Relaxed structures from a DFT study of the aqueous cleavage of the Hf-O bond of Hf(OH)2F-OHf(OH)3 (a cluster model of HfO2) by H2O2 (keeping its O-O bond); 3 further explicit waters

They can include metastable forms and fragments. Learned potentials proposed many of the starting structures.

The reactants' complex (1 F, 13 H, 2 Hf and 11 O atoms, singlet), relaxed in B3LYP-D4 in a continuum of water:
27
pbc="F F F"
O -2.379 -0.517 0.156
Hf -1.283 0.097 -1.45
O -0.847 -1.769 -2.119
O -2.155 0.889 -3.084
O 0.616 0.544 -1.084
Hf 1.791 1.206 0.341
O 1.438 0.473 2.213
O 0.648 2.879 0.563
F 3.519 2.065 -0.132
O -1.292 -1.389 2.431
O 0.064 -1.79 2.156
O -1.666 2.241 -0.594
O 2.846 -0.784 0.021
O 1.034 -2.672 -0.289
H -3.135 -0.002 0.475
H -1.506 -2.446 -2.332
H -2.298 0.401 -3.908
H 1.08 1.057 2.898
H 0.71 3.535 1.271
H -1.645 -1.093 1.54
H 0.581 -0.929 2.218
H -0.847 2.596 -0.132
H -1.94 2.918 -1.232
H 0.557 -2.468 0.547
H 3.507 -1.092 0.661
H 2.203 -1.55 -0.136
H 0.399 -2.399 -0.998

The products' complex (1 F, 13 H, 2 Hf and 11 O atoms, singlet), relaxed in B3LYP-D4 in a continuum of water:
27
pbc="F F F"
O -0.362 -0.222 3.576
Hf -1.28 0.077 1.814
O -3.013 -0.866 2.221
O -1.943 1.954 2.053
O 0.63 0.872 0.971
Hf 1.741 -0.995 -2.001
O 2.505 -0.651 -0.17
O 1.806 0.847 -2.855
F 2.826 -2.119 -3.206
O 0.182 -2.247 -1.43
O -0.322 -1.023 -2.129
O -0.421 -1.895 1.086
O -1.821 0.16 -0.387
O 0.717 2.614 -1.039
H 1.292 1.063 -3.647
H -3.182 -1.814 2.13
H -2.365 2.525 1.397
H -0.183 -2.048 0.113
H -0.16 2.847 -1.381
H -1.229 -0.282 -1.085
H 0.551 0.013 3.788
H 1.353 0.258 0.664
H 3.405 -0.32 -0.032
H -2.736 -0.082 -0.601
H 0.308 -2.26 1.612
H 0.59 1.579 0.264
H 1.11 2.016 -1.726

An intermediate (1 F, 13 H, 2 Hf and 11 O atoms, singlet), relaxed in B3LYP-D4 in a continuum of water:
27
pbc="F F F"
O -1.657 -2.031 0.566
Hf -1.065 -0.258 1.44
O -2.821 0.411 2.103
O -0.406 -0.943 3.206
O 0.85 -0.54 0.458
Hf 1.499 -1.084 -1.545
O 3.395 -0.943 -0.924
O 0.577 0.733 -2.029
F 2.015 -1.334 -3.462
O 0.804 -3.028 -1.304
O -0.419 -2.268 -1.645
O -1.588 0.728 -0.576
O -0.171 1.795 1.75
O 1.294 2.656 -0.253
H 0.475 0.985 -2.958
H -3.487 1.062 1.85
H 0.341 -1.541 3.347
H -2.322 0.311 -1.052
H 1.034 3.529 -0.584
H -0.954 -2.229 -0.759
H -2.594 -2.266 0.506
H 1.599 -0.356 1.045
H 3.736 -0.844 -0.025
H -0.774 2.494 2.047
H -0.811 0.767 -1.222
H 1.064 2.016 -0.978
H 0.384 2.18 0.998

An intermediate (1 F, 13 H, 2 Hf and 11 O atoms, singlet), relaxed in B3LYP-D4 in a continuum of water:
27
pbc="F F F"
O -0.523 0.003 2.429
Hf 1.41 0.212 1.775
O 1.704 1.241 0.007
O 1.892 1.713 2.944
O 0.857 -1.436 0.407
Hf -0.636 -1.702 -1.118
O -1.638 -0.986 -2.754
O -1.838 -3.097 -0.375
F 0.56 -2.977 -2.07
O 0.026 0.979 -2.839
O 0.686 0.062 -1.94
O 2.802 -1.1 2.425
O -1.705 -0.169 0.087
O -1.573 2.299 -0.947
H -0.871 0.64 3.068
H 1.847 2.198 0.001
H 2.142 2.451 3.505
H -2.603 -0.976 -2.82
H -2.671 -3.004 0.106
H -0.773 0.408 -3.059
H 1.097 0.657 -1.18
H 3.436 -0.837 3.107
H 1.477 -2.179 0.473
H -1.706 0.763 -0.273
H -1.386 -0.094 1.038
H -1.077 2.877 -0.347
H -0.935 2.053 -1.651

An intermediate (1 F, 13 H, 2 Hf and 11 O atoms, singlet), relaxed in B3LYP-D4 in a continuum of water:
27
pbc="F F F"
O -1.68 -1.687 0.597
Hf -1.485 0.294 1.274
O -3.333 0.661 1.907
O -0.581 -0.123 3.009
O 0.95 -0.256 0.379
Hf 1.471 -1.026 -1.779
O 3.363 -0.649 -1.29
O 0.4 0.681 -2.206
F 1.821 -1.59 -3.641
O 0.904 -2.848 -0.979
O -0.372 -2.269 -1.458
O -1.831 0.625 -0.939
O -0.781 2.234 1.12
O 1.864 2.074 1.03
H 0.399 1.061 -3.097
H -3.997 -0.002 2.147
H 0.316 -0.438 3.183
H -0.976 0.696 -1.494
H 2.223 2.578 0.284
H -0.919 -2.055 -0.58
H -1.648 -2.398 1.253
H 1.258 -0.904 1.036
H 3.77 -0.349 -0.467
H -1.087 2.812 0.405
H -2.376 -0.05 -1.374
H 1.434 0.611 0.6
H 0.894 2.318 1.082

An intermediate (1 F, 13 H, 2 Hf and 11 O atoms, singlet), relaxed in B3LYP-D4 in a continuum of water:
27
pbc="F F F"
O -0.134 -0.055 3.379
Hf -1.35 -0.107 1.79
O -3.02 -0.617 2.734
O -1.698 1.836 1.456
O 0.752 0.362 0.486
Hf 1.599 -0.672 -1.683
O 2.54 -1.367 -3.285
O 1.106 1.217 -2.32
F 3.167 -0.782 -0.439
O 0.57 -2.362 -0.955
O -0.293 -1.531 -1.854
O -0.582 -2.165 1.314
O -2.041 -0.487 -0.312
O 0.354 2.835 -0.374
H 1.217 1.489 -3.243
H -3.94 -0.435 2.497
H -1.169 2.383 0.849
H -0.089 -2.29 0.418
H 1.017 3.518 -0.192
H -2.43 0.283 -0.757
H 0.83 -0.051 3.441
H 1.486 0.247 1.114
H 2.185 -1.526 -4.171
H -1.371 -0.903 -0.97
H -0.032 -2.572 2.001
H 0.698 1.348 0.311
H 0.628 2.404 -1.233

A reactant or product on its own (1 F, 3 H, 1 Hf and 4 O atoms, singlet), relaxed in B3LYP-D4 in a continuum of water:
9
pbc="F F F"
O 1.405 1.147 0.199
O 1.208 0.949 -1.251
Hf -0.243 -0.281 -0.435
O -1.442 0.259 1.04
O 0.536 -2.062 -0.102
F -1.436 -0.477 -1.991
H 1.106 2.064 0.36
H -1.427 1.069 1.567
H 0.293 -2.669 0.613
